Relaxed point defects in SrBaTa2O7 (Immm)

Each is one defect in a periodic cell, named by the atoms that it adds and removes. Nearby atoms may have rearranged, and its site needn't be the most stable one. Unless it was free, the lattice is the bulk crystal's, which may come from another functional.

One Ba vacancy (Ba7O56Sr8Ta16, charge -2), loosely relaxed in r2SCAN:
87
Lattice="1.9965 -3.9189 -10.148 7.9858 7.8378 0 7.9858 -7.8378 0" pbc="T T T"
Sr 11.984 -7.843 -10.125
Sr 4.013 -3.942 -10.141
O 13.949 -1.724 -10.14
Sr 7.986 -0.006 -10.14
O 9.973 -3.924 -8.576
O 5.989 -3.917 -8.519
O 13.985 -3.932 -8.549
O 9.984 3.914 -8.547
O 7.992 -5.869 -8.326
O 11.98 -5.826 -8.256
O 3.995 -1.97 -8.301
O 7.988 -1.983 -8.345
O 15.975 -1.979 -8.327
O 7.985 1.973 -8.341
O 11.976 1.956 -8.285
O 11.975 -2.022 -8.236
Ta 9.968 -5.864 -8.065
Ta 13.993 -5.862 -8.062
Ta 9.971 -1.987 -8.066
Ta 13.994 -1.986 -8.07
Ta 10.002 -9.826 -8.044
Ta 5.974 -5.859 -8.047
Ta 5.979 -1.984 -8.039
Ta 9.999 1.976 -8.043
O 10.01 -7.831 -7.9
O 5.971 0.009 -7.902
O 9.988 -0.018 -7.897
O 13.957 -0.018 -7.921
O 6.103 -5.616 -6.243
O 9.942 -5.5 -6.241
O 14.023 -5.509 -6.236
O 9.933 -2.35 -6.242
O 14.019 -2.348 -6.238
O 1.892 -2.237 -6.246
O 6.106 -2.223 -6.24
O 9.871 2.232 -6.247
Ba 7.857 -3.928 -5.257
Ba 11.981 -3.923 -5.346
Ba 8.106 3.919 -5.258
Ba 9.993 -7.847 -4.835
Ba 5.98 -0.01 -4.829
Ba 9.989 0.001 -4.843
Ba 13.973 0 -4.84
O 7.992 -6.277 -3.895
O 7.994 -1.571 -3.899
O 11.981 -1.615 -3.923
O 15.971 -1.573 -3.894
O 3.991 -1.498 -3.893
O 11.979 1.484 -3.903
O 3.994 1.613 -3.92
O 7.981 1.561 -3.9
O 7.977 -3.923 -2.306
O 11.987 -3.921 -2.284
O 7.983 3.911 -2.304
O 3.997 -3.927 -2.164
Ta 7.986 -5.899 -2.07
Ta 3.996 -1.966 -2.131
Ta 7.99 -1.947 -2.077
Ta 11.981 -1.942 -2.086
Ta 3.993 1.934 -2.078
Ta 7.99 1.934 -2.076
Ta 11.979 1.946 -2.142
Ta 7.992 5.888 -2.069
O 5.988 -5.918 -1.88
O 9.982 -5.905 -1.872
O 1.996 -1.94 -1.88
O 5.994 -1.933 -1.882
O 9.982 -1.936 -1.883
O 13.975 -1.935 -1.869
O 5.994 1.925 -1.868
O 9.982 1.92 -1.898
O 7.993 -7.843 -1.58
O 3.988 0.005 -1.595
O 7.984 -0.006 -1.581
O 11.982 -0.014 -1.594
O 7.978 -5.569 -0.023
Sr 5.956 -3.925 -0.013
O 7.998 -2.271 -0.013
O 11.957 -2.264 -0.011
O 3.994 -2.21 -0.001
Sr 5.963 -0.027 -0.003
Sr 10.001 0.011 0
Sr 13.97 0.011 -0.004
O 3.993 2.265 -0.02
O 8.022 2.26 -0.013
Sr 10.019 3.914 -0.004
O 7.995 5.559 -0.021

One Ta vacancy (Ba8O56Sr8Ta15, charge -5), loosely relaxed in r2SCAN:
87
Lattice="1.9965 -3.9189 -10.148 7.9858 7.8378 0 7.9858 -7.8378 0" pbc="T T T"
Sr 7.989 0 -10.11
Sr 11.985 -0.007 -10.139
Sr 3.88 -3.717 -10.021
Sr 16.089 -3.68 -10.026
Sr 11.815 -7.97 -9.809
Sr 8.137 -7.942 -9.785
O 6.027 -3.926 -8.58
O 9.99 -3.888 -8.633
O 13.935 -3.929 -8.586
O 9.98 3.792 -8.581
O 8.029 -2.006 -8.356
O 11.945 -1.981 -8.415
O 7.988 -5.789 -8.262
O 11.981 -5.808 -8.269
O 4.163 -2.007 -8.26
O 7.958 1.973 -8.329
O 12.001 1.969 -8.319
O 15.802 -2.011 -8.219
Ta 5.982 -5.841 -8.091
Ta 13.977 -5.843 -8.088
Ta 9.992 -1.979 -8.085
Ta 9.982 2.033 -8.082
Ta 9.993 -5.854 -7.995
Ta 5.982 -1.976 -8.028
Ta 13.979 -1.977 -8.026
O 9.975 -7.686 -7.878
O 9.973 -0.041 -7.931
O 13.937 0.015 -7.853
O 6.04 0.013 -7.843
O 6.006 -5.511 -6.261
O 13.925 -5.52 -6.258
O 10.015 -5.404 -6.192
O 6.095 -2.315 -6.194
O 10.017 -2.341 -6.247
O 13.826 -2.311 -6.197
O 9.984 2.205 -6.23
O 2.002 -2.549 -5.543
Ba 3.95 -3.84 -5.355
Ba 8.016 4.011 -5.392
Ba 7.989 -3.937 -5.302
Ba 11.994 -3.938 -5.214
Ba 9.974 -8.038 -5.025
Ba 6.016 0.036 -4.844
Ba 9.985 -0.021 -4.822
Ba 13.943 0.053 -4.835
O 7.999 -6.31 -4.015
O 8.005 1.584 -3.95
O 7.98 -1.551 -3.928
O 11.997 -1.577 -3.87
O 15.796 -1.551 -3.873
O 4.13 -1.514 -3.854
O 4.01 1.541 -3.905
O 11.922 1.561 -3.919
O 7.999 -3.907 -2.513
O 3.942 -3.912 -2.351
O 12.03 -3.925 -2.361
O 7.987 3.918 -2.361
Ta 8.002 -5.87 -2.155
Ta 7.982 -1.971 -2.09
Ta 3.998 -1.941 -2.056
Ta 3.979 1.939 -2.075
Ta 7.99 1.961 -2.113
Ta 11.998 1.965 -2.086
Ta 7.979 5.908 -2.062
O 5.978 -5.924 -2.037
Ta 11.985 -1.949 -2.03
O 9.995 -5.883 -1.944
O 1.997 -1.933 -1.904
O 6.004 -1.941 -1.859
O 9.982 -1.915 -1.929
O 5.996 1.9 -1.923
O 9.98 1.91 -1.889
O 13.961 -1.957 -1.769
O 7.998 -7.837 -1.612
O 7.986 -0.001 -1.641
O 12.004 -0.003 -1.565
O 3.963 -0.002 -1.533
O 7.943 -5.537 -0.255
O 8.01 -2.254 -0.051
O 7.97 2.28 -0.08
O 12.003 2.288 -0.055
O 4.052 -2.322 -0.001
O 11.873 -2.341 0
Sr 6.013 -0.002 -0.015
Sr 9.965 -0.018 -0.027
O 4.022 2.292 -0.041
O 8.005 5.476 -0.042

One Ta vacancy (Ba8O56Sr8Ta15, charge -4, atomic moments summing to 0.8 μB), loosely relaxed in r2SCAN:
87
Lattice="1.9965 -3.9189 -10.148 7.9858 7.8378 0 7.9858 -7.8378 0" pbc="T T T"
O 13.901 -6.251 -10.143
Sr 7.986 -0.001 -10.108
Sr 11.99 -0.009 -10.124
Sr 3.885 -3.726 -10.031
Sr 16.088 -3.691 -10.028
Sr 8.133 -7.957 -9.757
Sr 11.815 -7.972 -9.812
O 6.021 -3.934 -8.568
O 9.988 -3.881 -8.633
O 13.933 -3.935 -8.568
O 9.984 3.801 -8.574
O 11.949 -1.977 -8.399
O 11.982 -5.813 -8.275
O 4.153 -2.014 -8.26
O 8.022 -2.002 -8.342
O 7.961 1.977 -8.302
O 11.999 1.966 -8.308
O 7.985 -5.787 -8.238
O 15.807 -2.033 -8.197
Ta 13.976 -5.852 -8.08
Ta 5.984 -5.85 -8.082
Ta 9.988 -1.97 -8.084
Ta 9.983 2.04 -8.077
Ta 9.992 -5.843 -8.011
Ta 5.972 -1.984 -8.019
Ta 13.982 -1.988 -8.01
O 9.973 -7.676 -7.853
O 9.973 -0.027 -7.906
O 6.029 0.006 -7.832
O 13.95 0.007 -7.845
O 5.983 -5.518 -6.242
O 13.938 -5.521 -6.24
O 10.02 -5.396 -6.198
O 6.059 -2.342 -6.181
O 10.017 -2.337 -6.248
O 13.853 -2.331 -6.176
O 9.984 2.274 -6.217
O 2.012 -2.413 -5.873
Ba 7.944 3.935 -5.373
Ba 4.026 -3.924 -5.326
Ba 7.998 -3.918 -5.317
Ba 11.98 -3.92 -5.218
Ba 9.988 -7.818 -4.994
Ba 5.988 -0.001 -4.805
Ba 9.983 -0.012 -4.843
Ba 13.974 0.023 -4.788
O 8.015 -6.289 -4.022
O 3.981 -1.573 -3.89
O 11.98 -1.574 -3.871
O 15.967 -1.597 -3.912
O 7.997 -1.548 -3.93
O 4.002 1.552 -3.907
O 7.99 1.583 -3.95
O 11.928 1.559 -3.919
O 7.986 -3.903 -2.51
O 3.956 -3.923 -2.355
O 12.031 -3.925 -2.351
O 7.982 3.911 -2.373
O 5.981 -5.944 -2.051
Ta 7.996 -5.858 -2.147
Ta 7.985 -1.967 -2.094
Ta 3.992 -1.948 -2.057
Ta 3.979 1.946 -2.066
Ta 7.99 1.955 -2.106
Ta 12 1.955 -2.078
Ta 7.993 5.903 -2.064
Ta 11.981 -1.949 -2.033
O 9.992 -5.886 -1.948
O 5.99 -1.908 -1.929
O 9.98 -1.925 -1.91
O 5.992 1.896 -1.921
O 9.98 1.913 -1.888
O 2.001 -1.968 -1.842
O 13.976 -1.951 -1.837
O 7.997 -7.843 -1.643
O 3.961 -0.009 -1.561
O 7.989 -0.001 -1.635
O 12.002 -0.008 -1.563
O 7.939 -5.545 -0.252
O 7.968 2.291 -0.076
O 4.067 -2.322 0.001
O 7.977 -2.256 -0.049
Sr 6.003 -0.004 -0.01
Sr 9.97 -0.012 -0.016
O 4.016 2.276 -0.038
O 12.017 2.277 -0.048
O 7.99 5.487 -0.04

One interstitial O atom (Ba8O57Sr8Ta16, charge -2), loosely relaxed in r2SCAN:
89
Lattice="1.9965 -3.9189 -10.148 7.9858 7.8378 0 7.9858 -7.8378 0" pbc="T T T"
Sr 3.934 -3.904 -10.109
Sr 7.999 -3.932 -10.102
Sr 11.922 -3.923 -10.106
Sr 15.995 -3.918 -10.1
O 9.968 -1.611 -10.1
O 9.951 1.612 -10.097
Sr 8 -7.844 -10.018
Sr 11.925 -7.837 -10.043
O 5.962 -3.92 -8.587
O 13.95 -3.921 -8.586
O 9.964 -3.905 -8.489
O 9.969 3.903 -8.48
O 7.966 -5.829 -8.267
O 11.954 -5.846 -8.292
O 7.924 -2.173 -8.292
O 11.998 -2.16 -8.303
O 3.969 -1.992 -8.28
O 15.952 -2.01 -8.283
O 7.925 2.178 -8.271
O 11.999 2.151 -8.323
Ta 9.966 -9.884 -8.051
Ta 5.923 -5.847 -8.078
Ta 9.963 -5.79 -8.05
Ta 13.994 -5.849 -8.072
Ta 6.011 -1.99 -8.075
Ta 13.911 -1.993 -8.075
Ta 9.965 -1.68 -8.03
Ta 9.963 1.676 -8.032
O 9.95 -7.838 -7.948
O 5.958 -0.001 -7.909
O 13.978 -0.002 -7.907
O 8.84 -0.001 -7.822
O 11.082 -0.002 -7.773
O 5.969 -5.507 -6.239
O 9.973 -5.537 -6.2
O 13.921 -5.516 -6.234
O 1.973 -2.297 -6.2
O 5.945 -2.331 -6.236
O 9.964 -2.257 -6.244
O 13.966 -2.331 -6.237
O 9.968 2.251 -6.243
Ba 3.947 -3.945 -5.369
Ba 7.989 -3.892 -5.403
Ba 11.936 -3.891 -5.364
Ba 7.981 3.882 -5.417
Ba 5.979 -0.007 -4.866
Ba 13.946 0.002 -4.88
Ba 9.959 -7.831 -4.836
Ba 9.968 -0.004 -4.801
O 7.946 -6.253 -3.929
O 3.967 -1.586 -3.917
O 7.958 -1.588 -3.924
O 11.988 -1.587 -3.91
O 15.945 -1.624 -3.91
O 3.997 1.585 -3.917
O 7.948 1.621 -3.902
O 11.969 1.589 -3.91
O 3.932 -3.919 -2.313
O 7.979 -3.919 -2.3
O 11.981 -3.919 -2.307
O 7.973 3.917 -2.255
Ta 7.962 -5.888 -2.096
Ta 7.963 -1.951 -2.09
Ta 3.983 -1.945 -2.084
Ta 11.955 -1.943 -2.075
Ta 3.964 1.941 -2.084
Ta 7.963 1.947 -2.073
Ta 11.97 1.944 -2.075
Ta 7.964 5.888 -2.083
O 5.972 -5.889 -1.897
O 9.96 -5.907 -1.925
O 5.97 -1.938 -1.919
O 9.963 -1.929 -1.91
O 9.958 1.922 -1.863
O 1.97 -1.928 -1.849
O 13.961 -1.936 -1.849
O 5.973 1.932 -1.843
O 7.963 -7.848 -1.617
O 3.972 -0.001 -1.602
O 7.965 0.009 -1.61
O 11.965 0.001 -1.596
O 7.972 -5.621 -0.032
O 4.024 -2.273 -0.023
O 11.931 -2.272 -0.02
O 7.956 -2.223 -0.032
O 3.929 2.267 -0.022
O 11.991 2.273 -0.021
Sr 5.909 3.912 -0.016
Sr 10.023 3.926 -0.005

One interstitial Ba atom (Ba9O56Sr8Ta16, charge +2), loosely relaxed in r2SCAN:
89
Lattice="1.9965 -3.9189 -10.148 7.9858 7.8378 0 7.9858 -7.8378 0" pbc="T T T"
Sr 11.945 -7.83 -10.141
O 9.926 -6.132 -10.13
Sr 11.948 -0.005 -10.146
O 9.925 3.917 -8.6
O 6.012 -3.923 -8.456
O 9.914 -3.915 -8.541
O 13.961 -3.913 -8.475
O 3.945 -2.019 -8.368
O 15.964 -1.933 -8.362
O 7.98 1.935 -8.36
O 11.929 2.022 -8.408
O 11.966 -2.062 -8.26
O 7.936 -5.864 -8.211
O 11.967 -5.776 -8.234
O 7.94 -1.975 -8.219
Ta 9.95 -9.823 -8.101
Ta 5.9 -5.9 -8.137
Ta 9.951 -5.883 -8.089
Ta 14.011 -5.891 -8.121
Ta 9.95 -1.954 -8.105
Ta 5.903 -1.938 -8.118
Ta 14.008 -1.939 -8.136
O 13.868 -0.003 -8.067
Ta 9.953 1.987 -8.116
O 5.893 0.005 -8.033
O 10.011 -7.841 -7.883
O 10.017 0.004 -7.903
O 5.805 -5.665 -6.287
O 9.955 -5.469 -6.258
O 9.954 -2.359 -6.272
O 1.96 -2.341 -6.28
O 5.828 -2.2 -6.269
O 14.09 -2.18 -6.286
O 6.114 2.205 -6.273
O 9.953 2.333 -6.296
Ba 7.717 -3.937 -6.022
Ba 12.197 -3.908 -6.012
Ba 3.941 -3.921 -5.332
Ba 7.982 3.922 -5.306
Ba 9.954 -7.835 -4.897
Ba 9.96 0 -4.925
Ba 5.964 0.001 -4.758
Ba 13.949 0 -4.736
O 11.877 -6.03 -3.952
O 3.922 -1.577 -3.955
O 11.89 1.581 -3.951
O 8.044 -6.042 -3.935
O 8.051 -1.768 -3.929
O 11.85 -1.806 -3.948
O 15.997 -1.573 -3.935
O 8.014 1.56 -3.931
Ba 9.942 -3.917 -3.844
O 4.037 -3.918 -2.318
O 7.887 3.913 -2.336
Ta 7.908 -5.919 -2.066
O 7.918 -3.908 -2.111
O 11.974 -3.917 -2.081
Ta 3.944 -1.953 -2.139
Ta 7.912 -1.908 -2.071
Ta 11.997 -1.913 -2.084
Ta 4.012 1.918 -2.088
Ta 7.98 1.949 -2.123
Ta 11.922 1.955 -2.135
Ta 7.985 5.876 -2.116
O 5.943 -5.985 -1.952
O 13.954 -1.853 -1.958
O 9.959 -5.818 -1.885
O 1.975 -2 -1.883
O 9.947 -2.015 -1.87
O 5.951 -1.85 -1.945
O 5.977 1.862 -1.939
O 9.95 2.004 -1.873
O 8 -7.836 -1.65
O 3.919 0.003 -1.689
O 11.896 0 -1.682
O 8 0.004 -1.626
Sr 5.964 -3.911 -0.065
O 4.007 -2.194 -0.057
O 11.967 2.201 -0.057
Sr 5.957 3.911 -0.062
O 7.929 5.566 -0.067
O 7.94 -5.601 -0.027
O 11.966 -2.162 -0.019
Sr 1.976 0.016 -0.037
Sr 5.942 0 -0.017
Sr 9.963 -0.01 -0.005
Sr 13.938 -0.001 -0.042
O 4.002 2.156 -0.015
O 7.936 2.25 -0.018

One interstitial Sr atom (Ba8O56Sr9Ta16, charge +2), loosely relaxed in r2SCAN:
89
Lattice="1.9965 -3.9189 -10.148 7.9858 7.8378 0 7.9858 -7.8378 0" pbc="T T T"
O 10.009 -9.5 -10.142
O 9.942 -3.911 -8.562
O 6.031 -3.912 -8.52
O 14.013 -3.925 -8.522
O 9.944 3.912 -8.537
O 7.991 -5.899 -8.333
O 11.966 -5.794 -8.26
O 3.989 -2.04 -8.254
O 11.986 -2.04 -8.263
O 7.989 -1.888 -8.299
O 15.968 -1.935 -8.323
O 7.977 1.882 -8.324
Ta 10.037 1.997 -8.151
O 11.993 2.042 -8.245
Ta 9.963 -9.788 -8.088
Ta 6.025 -5.869 -8.073
Ta 9.963 -5.863 -8.087
Ta 13.932 -5.838 -8.129
Ta 5.955 -1.993 -8.112
Ta 10.027 -1.996 -8.127
Ta 14 -1.961 -8.072
O 6 -0.001 -8.087
O 9.963 -0.01 -8.101
O 10.024 -7.829 -7.871
O 13.933 0.001 -7.883
Sr 8.003 0.052 -6.526
O 6.043 -5.491 -6.256
O 9.94 -5.476 -6.275
O 14.013 -2.351 -6.258
O 1.956 -2.348 -6.27
O 9.888 -2.097 -6.264
O 9.84 2.044 -6.276
O 6.11 2.077 -6.26
O 6.091 -2.1 -6.246
Ba 3.988 -3.922 -5.455
Ba 11.985 -3.923 -5.438
Ba 7.99 -3.896 -5.309
Ba 7.99 3.906 -5.322
Ba 9.955 -7.836 -4.901
Ba 14.005 0.003 -4.883
Ba 5.778 -0.021 -4.309
Ba 10.194 -0.006 -4.294
O 7.986 1.526 -3.97
O 7.988 -6.24 -3.922
O 11.843 -6.144 -3.942
O 3.861 -1.723 -3.926
O 12.113 -1.707 -3.942
O 7.984 -1.551 -3.95
O 15.98 -1.584 -3.936
O 12.115 1.719 -3.929
O 7.94 -3.918 -2.299
O 7.95 3.915 -2.327
O 4.048 -3.919 -2.164
O 12.032 -3.924 -2.201
Ta 7.987 -5.901 -2.101
Ta 3.942 -1.972 -2.079
Ta 7.988 -1.955 -2.117
Ta 12.029 -1.974 -2.096
Ta 3.943 1.965 -2.097
Ta 7.988 1.95 -2.138
Ta 12.03 1.97 -2.082
Ta 7.99 5.903 -2.116
O 5.976 -1.867 -1.95
O 10 -1.928 -1.996
O 5.977 1.862 -1.987
O 10.001 1.923 -1.997
O 9.965 -5.864 -1.855
O 1.979 -1.976 -1.853
O 6.009 -5.929 -1.817
O 13.996 -1.912 -1.844
O 3.978 -0.006 -1.715
O 8.014 -0.006 -1.663
O 11.951 0.001 -1.725
O 8.011 -7.836 -1.621
Sr 5.995 -3.912 -0.064
Sr 5.982 0.019 -0.054
Sr 9.993 0.006 -0.05
O 8.004 2.204 -0.08
Sr 6 3.909 -0.083
Sr 9.989 -3.917 -0.017
O 3.976 -2.208 -0.001
O 8.013 -2.239 -0.041
O 11.938 -2.185 -0.042
Sr 2.008 0.01 -0.025
Sr 13.974 -0.008 -0.029
O 3.994 2.177 -0.038
O 11.939 2.202 -0.005
Sr 9.979 3.909 -0.022
O 8.007 5.604 -0.031

One interstitial Ta atom (Ba8O56Sr8Ta17, charge +5), relaxed in r2SCAN:
89
Lattice="1.9965 -3.9189 -10.148 7.9858 7.8378 0 7.9858 -7.8378 0" pbc="T T T"
O 5.873 -5.767 -10.064
O 10.048 -2.092 -10.14
O 13.891 -2.076 -10.058
O 10.095 -9.881 -10.043
O 10.091 -5.784 -10.04
O 7.989 -1.405 -8.554
O 7.988 1.412 -8.551
O 5.677 -0.002 -8.548
O 10.295 -0.003 -8.517
O 7.988 -6.059 -8.254
Ta 13.874 -5.893 -8.236
Ta 5.891 -1.949 -8.237
Ta 10.088 -1.95 -8.221
O 15.978 -1.782 -8.232
Ta 10.091 1.951 -8.239
O 10.178 -7.837 -8.108
O 6.354 -3.823 -8.051
O 4.018 -2.271 -8.055
O 11.967 -2.265 -8.059
O 13.788 0 -8.148
O 11.966 2.27 -8.059
Ta 9.952 -9.792 -8.017
Ta 6.033 -5.884 -8.028
Ta 9.945 -5.889 -8.006
O 11.998 -5.574 -8.049
O 14.329 -4.017 -8.041
O 9.634 -3.824 -8.032
Ta 14.02 -1.952 -8.02
O 9.626 3.824 -8.049
Ta 7.994 0.004 -7.115
O 6.601 -1.346 -6.472
O 9.37 -1.347 -6.452
O 6.597 1.336 -6.47
O 9.378 1.35 -6.464
O 6.001 -5.681 -6.188
O 9.964 -5.676 -6.165
O 2.011 -2.164 -6.171
O 13.984 -2.157 -6.18
Ba 7.992 3.901 -5.667
Ba 4 -3.927 -5.608
Ba 7.978 -3.895 -5.639
Ba 11.977 -3.918 -5.631
Ba 13.948 0.011 -4.658
Ba 10.007 -7.84 -4.648
Ba 5.954 -0.022 -4.242
Ba 10.02 0.013 -4.241
O 12.043 -5.971 -4.003
O 11.917 -1.86 -4
O 15.97 -1.773 -4.01
O 7.99 1.863 -3.957
O 7.928 -6.009 -3.938
O 4.111 -1.935 -3.924
O 7.931 -1.914 -3.884
O 11.971 1.905 -3.921
Ta 11.975 -1.965 -2.165
Ta 3.963 1.964 -2.168
Ta 8.001 5.901 -2.199
Ta 7.968 -5.888 -2.121
Ta 3.997 -1.98 -2.084
Ta 7.972 -1.988 -2.055
Ta 8 1.981 -2.137
Ta 12.006 1.973 -2.078
O 9.978 -5.876 -1.966
O 2.005 -1.964 -1.967
O 3.978 -0.003 -1.962
O 8.01 -7.838 -1.869
O 11.976 -3.92 -1.884
O 9.98 -1.968 -1.915
O 13.97 -1.902 -1.949
O 8.016 0 -1.933
O 11.936 -0.001 -1.946
O 5.988 1.905 -1.904
O 9.99 1.968 -1.909
O 7.987 3.938 -1.894
O 5.988 -5.94 -1.798
O 4.053 -3.922 -1.759
O 7.927 -3.938 -1.781
O 5.988 -1.9 -1.758
Sr 5.993 3.931 -0.359
Sr 9.89 -3.937 -0.127
Sr 1.991 0.002 -0.124
Sr 9.986 -0.002 -0.108
Sr 10.059 3.928 -0.125
Sr 6 -3.933 -0.001
O 11.927 -1.822 -0.01
Sr 5.991 0.001 -0.018
Sr 13.984 0.001 -0.029
O 3.919 1.819 -0.016
O 8.061 5.992 -0.006

O in place of one Ba atom (Ba7O57Sr8Ta16, charge -2), loosely relaxed in r2SCAN:
88
Lattice="1.9965 -3.9189 -10.148 7.9858 7.8378 0 7.9858 -7.8378 0" pbc="T T T"
Sr 11.982 -7.819 -10.116
O 13.974 -6.192 -10.147
Sr 11.981 -3.874 -10.146
O 13.9 -1.71 -10.146
O 9.99 1.667 -10.124
O 9.965 -3.904 -8.562
O 13.992 -3.922 -8.554
O 9.98 3.938 -8.568
O 5.997 -3.902 -8.536
O 7.989 -1.956 -8.369
O 15.966 -1.955 -8.37
O 7.993 -5.858 -8.327
O 11.977 -5.803 -8.269
O 3.995 -1.964 -8.259
O 7.987 1.981 -8.303
O 11.982 1.972 -8.329
O 11.97 -2.017 -8.218
Ta 9.979 1.973 -8.155
Ta 13.966 -5.852 -8.062
Ta 5.961 -5.842 -8.062
Ta 9.952 -5.845 -8.068
Ta 9.968 -1.967 -8.053
Ta 13.985 -1.973 -8.084
Ta 9.996 -9.808 -8.047
Ta 5.979 -1.974 -8.037
O 10.021 -7.807 -7.923
O 5.965 0.018 -7.889
O 9.988 0.006 -7.913
O 13.958 -0.004 -7.924
O 6.11 -5.59 -6.264
O 14.001 -2.334 -6.256
O 1.819 -2.173 -6.255
O 10.005 2.323 -6.306
O 9.943 -5.489 -6.239
O 13.991 -5.499 -6.238
O 9.924 -2.308 -6.232
O 6.125 -2.232 -6.244
Ba 11.965 -3.893 -5.343
Ba 8.055 3.947 -5.253
Ba 7.861 -3.915 -5.247
O 10.326 2.777 -5
Ba 5.973 -0.019 -4.853
Ba 14.026 -0.006 -4.921
Ba 9.997 -7.815 -4.824
Ba 10.028 0.106 -4.73
O 7.966 -6.268 -3.882
O 12.009 -1.602 -3.909
O 15.971 -1.561 -3.895
O 3.975 -1.485 -3.897
O 8.012 -1.544 -3.901
O 4.016 1.634 -3.922
O 7.879 1.571 -3.897
O 12.187 1.377 -3.829
O 7.997 -3.907 -2.313
O 11.991 -3.909 -2.272
O 8.002 3.935 -2.268
O 3.979 -3.924 -2.175
Ta 7.987 -5.878 -2.059
Ta 3.997 -1.961 -2.137
Ta 7.99 -1.93 -2.084
Ta 11.986 -1.926 -2.075
Ta 3.999 1.946 -2.082
Ta 7.991 1.947 -2.084
Ta 12.006 1.949 -2.124
Ta 7.995 5.916 -2.086
O 9.992 1.874 -1.993
O 9.986 -5.908 -1.901
O 1.991 -1.912 -1.856
O 5.996 -1.936 -1.905
O 9.992 -1.913 -1.881
O 6.006 -5.869 -1.779
O 13.994 -1.935 -1.843
O 5.992 1.958 -1.821
O 7.988 -7.834 -1.566
O 4.003 0.015 -1.603
O 7.977 0.009 -1.586
O 11.986 -0.017 -1.547
O 8.03 -5.543 -0.018
Sr 5.968 -3.907 -0.004
O 4.019 -2.206 -0.013
O 7.994 -2.24 -0.02
Sr 2.03 0.033 -0.001
Sr 5.968 -0.02 -0.008
Sr 13.962 0.024 0
O 3.957 2.273 -0.014
O 8.064 2.265 -0.019
Sr 5.968 3.898 -0.009
Sr 10.031 3.929 -0.032

O in place of one Ba atom (Ba7O57Sr8Ta16, charge -4), loosely relaxed in r2SCAN:
88
Lattice="1.9965 -3.9189 -10.148 7.9858 7.8378 0 7.9858 -7.8378 0" pbc="T T T"
Sr 8.022 -7.83 -10.14
O 6.005 -3.92 -8.554
O 9.953 -3.917 -8.608
O 14.002 -3.916 -8.577
O 9.966 3.915 -8.593
O 7.987 -5.872 -8.389
O 15.968 -1.964 -8.382
O 7.98 1.93 -8.364
O 3.989 -1.985 -8.313
O 11.983 -2.041 -8.302
O 7.983 -1.932 -8.346
O 11.982 1.99 -8.342
O 11.977 -5.788 -8.234
Ta 10 -9.825 -8.092
Ta 5.98 -5.862 -8.105
Ta 9.98 -5.852 -8.099
Ta 14 -5.866 -8.089
Ta 5.974 -1.971 -8.078
Ta 9.954 -1.976 -8.106
Ta 13.99 -1.976 -8.113
Ta 9.99 1.98 -8.094
O 13.935 -0.011 -8.013
O 10.01 -7.827 -7.935
O 5.917 0.013 -7.922
O 10.064 -0.013 -7.891
O 6.115 -5.651 -6.299
O 9.914 -5.505 -6.271
O 14.046 -5.497 -6.26
O 9.935 -2.351 -6.278
O 14.026 -2.291 -6.283
O 1.866 -2.235 -6.29
O 6.109 -2.225 -6.272
O 9.856 2.247 -6.292
Ba 11.981 -3.922 -5.4
Ba 7.852 -3.924 -5.268
Ba 8.118 3.919 -5.244
Ba 10.022 -7.897 -4.795
Ba 5.952 -0.055 -4.758
Ba 10.016 0.049 -4.822
Ba 13.945 0.066 -4.725
O 11.971 -6.189 -3.991
O 11.975 -1.645 -3.993
O 8.05 -6.267 -3.939
O 3.993 -1.607 -3.921
O 8.028 -1.57 -3.939
O 15.947 -1.572 -3.925
O 7.965 1.562 -3.931
O 11.957 1.606 -3.932
O 5.126 -3.93 -2.278
O 7.982 -3.921 -2.315
O 7.966 3.914 -2.302
O 10.848 3.913 -2.341
O 12.008 -3.917 -2.246
Ta 3.993 -2.273 -2.204
Ta 11.973 2.254 -2.208
Ta 7.944 -5.906 -2.102
Ta 7.946 -1.932 -2.103
Ta 11.971 -1.883 -2.134
Ta 3.99 1.881 -2.129
Ta 8.035 1.921 -2.098
Ta 8.035 5.907 -2.088
O 6.031 -6.138 -1.976
O 9.986 -5.899 -1.89
O 9.983 -1.939 -1.915
O 13.969 -1.907 -1.89
O 1.954 -1.751 -1.894
O 6.035 -1.732 -1.931
O 9.937 1.74 -1.894
O 5.991 1.907 -1.898
O 3.986 0.005 -1.699
O 11.968 -0.006 -1.702
O 8.001 -7.839 -1.572
O 7.991 -0.004 -1.575
Sr 5.951 3.92 -0.153
Sr 10.008 -3.926 -0.099
O 3.991 -2.265 -0.104
Sr 2.057 -0.007 -0.081
Sr 5.93 -0.011 -0.095
Sr 10.036 -0.006 -0.076
Sr 13.927 0.019 -0.099
O 11.974 2.252 -0.098
O 7.989 -5.556 -0.047
O 8.037 -2.276 -0.034
O 11.935 -2.227 -0.017
O 3.993 2.235 -0.026
O 7.976 2.283 -0.023
Sr 9.954 3.909 -0.005
O 7.963 5.536 -0.031
